Relaxed structures from a DFT study of the aqueous equilibrium [ZrCl3(H2O)4]⁺ + Cl⁻ ⇌ [ZrCl4(H2O)2] + 2 H2O

They can include metastable forms and fragments. Learned potentials proposed many of the starting structures.

A dissolved species (4 Cl, 4 H, 2 O and 1 Zr atoms, singlet), relaxed in B3LYP-D4 in a continuum of water:
11
pbc="F F F"
Zr 0.429 -0.677 0.054
Cl -0.091 -0.283 2.407
Cl 0.468 -0.312 -2.36
Cl -0.187 -3.006 -0.002
Cl 2.787 -1.082 0.341
O -1.75 -0.092 -0.198
O 0.809 1.561 0.077
H -2.403 -0.105 0.521
H -2.242 -0.134 -1.035
H 1.156 2.059 -0.682
H 1.023 2.071 0.876

A dissolved species (4 Cl, 6 H, 3 O and 1 Zr atoms, singlet), relaxed in B3LYP-D4 in a continuum of water:
14
pbc="F F F"
Zr -0.813 0.314 -0.229
Cl -1.977 1.614 -1.968
Cl -0.485 -1.713 -1.567
Cl -3.125 -0.144 0.519
Cl -0.361 2.129 1.346
O 1.626 -0.229 0.426
O -0.65 -1.122 1.639
O 0.858 1.281 -1.539
H 0.101 -1.73 1.739
H 1.912 -1.145 0.274
H 0.738 1.455 -2.486
H -1.447 -1.608 1.906
H 1.755 0.927 -1.405
H 1.868 -0.029 1.346

A dissolved species (4 Cl, 4 H, 2 O and 1 Zr atoms, singlet), relaxed in B3LYP-D4 in a continuum of water:
11
pbc="F F F"
Zr 0.023 -0.55 -0.689
Cl -1.335 -2.381 -1.479
Cl 1.753 -0.704 -2.352
Cl 1.118 -1.909 1.034
Cl -1.338 1.157 -1.799
O -1.323 -0.029 1.041
O 1.233 1.199 0.126
H -1.186 -0.296 1.965
H 0.879 1.692 0.887
H 2.199 1.176 0.236
H -2.023 0.645 1.029

A dissolved species with 12 outer waters (4 Cl, 28 H, 14 O and 1 Zr atoms, singlet), relaxed in B3LYP-D4 in a continuum of water:
47
pbc="F F F"
Zr 2.288 -0.874 -1.242
Cl 1.27 -0.444 -3.411
Cl 3.87 -2.638 -1.812
Cl 0.513 -2.626 -0.792
Cl 4.005 0.885 -1.633
O 0.992 0.58 -0.338
O 2.959 -1.053 0.821
H 1.01 0.718 0.647
H 2.501 -0.495 1.516
H 3.342 -1.864 1.268
H 0.136 0.997 -0.739
O 0.068 3.584 -2.77
H 0.884 3.674 -2.218
H -0.365 4.45 -2.729
O -0.341 -1.282 3.207
H -0.957 -1.178 2.448
H 0.156 -2.108 2.996
O 1.411 0.488 2.287
H 0.754 -0.112 2.747
H 1.673 1.179 2.913
O -1.759 -0.904 0.795
H -1.058 -1.327 0.261
H -1.652 0.044 0.616
O -2.212 -0.271 -2.92
H -1.509 -0.923 -3.069
H -2.846 -0.703 -2.29
O 2.315 3.67 -1.187
H 2.781 2.819 -1.296
H 2.037 3.674 -0.257
O 3.836 -3.197 2.08
H 4.451 -3.026 2.812
H 4.27 -3.869 1.529
O -1.092 1.613 -1.344
H -0.755 2.357 -1.91
H -1.503 0.946 -1.959
O -5.249 1.123 -0.528
H -5.907 1.077 0.183
H -4.487 1.624 -0.142
O -3.91 -1.25 -1.016
H -3.23 -1.223 -0.308
H -4.462 -0.45 -0.843
O 1.028 -3.55 2.348
H 0.839 -3.401 1.403
H 2.004 -3.476 2.396
O -3.032 2.446 0.404
H -2.76 2.139 1.282
H -2.307 2.159 -0.205

A dissolved species with 12 outer waters (4 Cl, 28 H, 14 O and 1 Zr atoms, singlet), relaxed in B3LYP-D4 in a continuum of water:
47
pbc="F F F"
Zr 0.209 -0.748 -2.372
Cl -0.926 -2.126 -4.037
Cl 2.127 -0.124 -3.735
Cl 1.301 -2.756 -1.384
Cl -1.095 1.263 -2.971
O -1.311 -1.023 -0.836
O 1.176 0.406 -0.77
H -1.134 -1.618 -0.039
H 0.906 0.179 0.179
H 2.181 0.532 -0.732
H -1.809 -0.219 -0.48
O -5.099 -0.069 0.192
H -4.258 0.444 0.198
H -5.704 0.445 -0.364
O 3.735 0.689 -0.378
H 3.727 1.547 0.119
H 3.717 -0.026 0.301
O -2.588 1.091 0.058
H -2.535 1.73 -0.671
H -2.063 1.498 0.794
O 0.768 3.127 -0.043
H 0.801 2.274 -0.525
H 0.452 3.782 -0.684
O -0.915 -2.45 1.323
H -1.812 -2.842 1.515
H -0.313 -3.2 1.202
O -3.384 -3.456 1.549
H -3.943 -3.024 2.212
H -3.697 -3.102 0.676
O 3.423 3.135 0.801
H 2.474 3.238 0.554
H 3.432 3.133 1.77
O 0.59 -0.15 1.734
H -0.022 -0.918 1.746
H 0.058 0.636 1.995
O 3.105 -1.414 1.316
H 2.762 -1.971 0.595
H 2.305 -0.955 1.645
O -0.897 2.155 1.897
H -1.137 2.751 2.622
H -0.325 2.675 1.28
O 5.735 0.389 -2.269
H 5.049 0.505 -1.572
H 6.576 0.542 -1.814
O -4.022 -2.368 -0.887
H -3.136 -2.053 -1.139
H -4.482 -1.552 -0.574

A dissolved species with 12 outer waters (4 Cl, 30 H, 15 O and 1 Zr atoms, singlet), relaxed in B3LYP-D4 in a continuum of water:
50
pbc="F F F"
Zr 1.423 1.63 0.335
Cl 1.151 3.71 -1.109
Cl 3.085 0.587 -1.147
Cl 3.08 3.209 1.413
Cl -0.443 2.245 1.864
O -0.141 1.172 -1.233
O 0.641 -0.446 0.537
O 2.391 0.571 2.137
H -0.922 1.747 -1.502
H -0.511 0.295 -1.037
H 1.044 -1.274 0.142
H -0.04 -0.711 1.212
H 2.816 1.153 2.789
H 1.95 -0.182 2.629
O 2.878 -3.257 1.844
H 2.288 -2.777 2.466
H 3.617 -2.619 1.71
O -0.46 -0.626 -3.689
H 0.104 -0.003 -3.202
H -1.281 -0.105 -3.868
O -2.41 2.368 -1.794
H -2.832 1.912 -1.021
H -2.354 3.324 -1.553
O -2.693 0.944 -4.123
H -3.535 0.465 -4.077
H -2.678 1.512 -3.317
O -1.847 4.958 -1.055
H -2.165 5.177 -0.165
H -0.909 4.713 -0.929
O -1.223 -1.256 2.289
H -1.852 -1.545 1.577
H -1.657 -0.508 2.727
O 1.305 -1.528 3.404
H 0.357 -1.577 3.154
H 1.33 -1.53 4.373
O -3.216 0.992 0.42
H -3.076 0.028 0.266
H -2.449 1.266 0.955
O 4.673 -1.14 1.485
H 4.895 -1.047 0.545
H 3.964 -0.484 1.633
O -0.975 -2.52 -1.735
H -0.116 -2.653 -1.288
H -0.801 -1.844 -2.436
O -2.744 -1.734 0.115
H -3.495 -2.345 0.08
H -2.111 -2.027 -0.601
O 1.591 -2.689 -0.454
H 2.074 -3.011 0.358
H 2.278 -2.538 -1.122

A dissolved species with 12 outer waters (4 Cl, 30 H, 15 O and 1 Zr atoms, singlet), relaxed in B3LYP-D4 in a continuum of water:
50
pbc="F F F"
Zr 1.194 1.851 -0.014
Cl 1.124 3.811 -1.594
Cl 3.188 0.799 -0.987
Cl 2.522 3.553 1.306
Cl -1.035 2.441 0.955
O 0.086 1.187 -1.899
O 0.436 -0.271 0.109
O 1.68 0.947 2.026
H -0.724 1.646 -2.292
H -0.173 0.259 -1.756
H 1.01 -1.069 0.293
H -0.448 -0.454 0.532
H 1.973 1.593 2.69
H 1.044 0.291 2.485
O 1.894 -2.449 0.495
H 1.432 -3.058 1.092
H 2.637 -2.076 1.035
O -2.118 2.017 -2.998
H -2.737 2.437 -2.381
H -2.441 1.088 -3.108
O 0.107 -0.724 3.232
H -0.649 -0.895 2.637
H -0.268 -0.238 4.009
O -1.901 -0.929 1.204
H -2.187 -1.469 0.421
H -2.496 -0.164 1.231
O -0.775 0.782 5.328
H -0.631 1.672 4.922
H -1.73 0.726 5.484
O -2.605 -0.654 -3.305
H -2.624 -1.224 -2.496
H -3.351 -0.948 -3.849
O 0.122 -3.083 -1.834
H 0.818 -2.781 -1.224
H 0.196 -2.519 -2.645
O 1.557 0.705 -4.261
H 1.17 1.015 -3.415
H 2.489 0.536 -4.058
O -2.35 -2.287 -1.09
H -1.443 -2.642 -1.311
H -2.939 -3.057 -1.081
O -0.055 -1.593 -4.125
H 0.547 -0.822 -4.22
H -0.939 -1.207 -3.942
O 3.74 -1.097 1.979
H 3.795 -1.412 2.894
H 3.156 -0.312 2.021
O -0.192 3.142 4.061
H -0.7 3.926 4.323
H -0.406 3.012 3.118
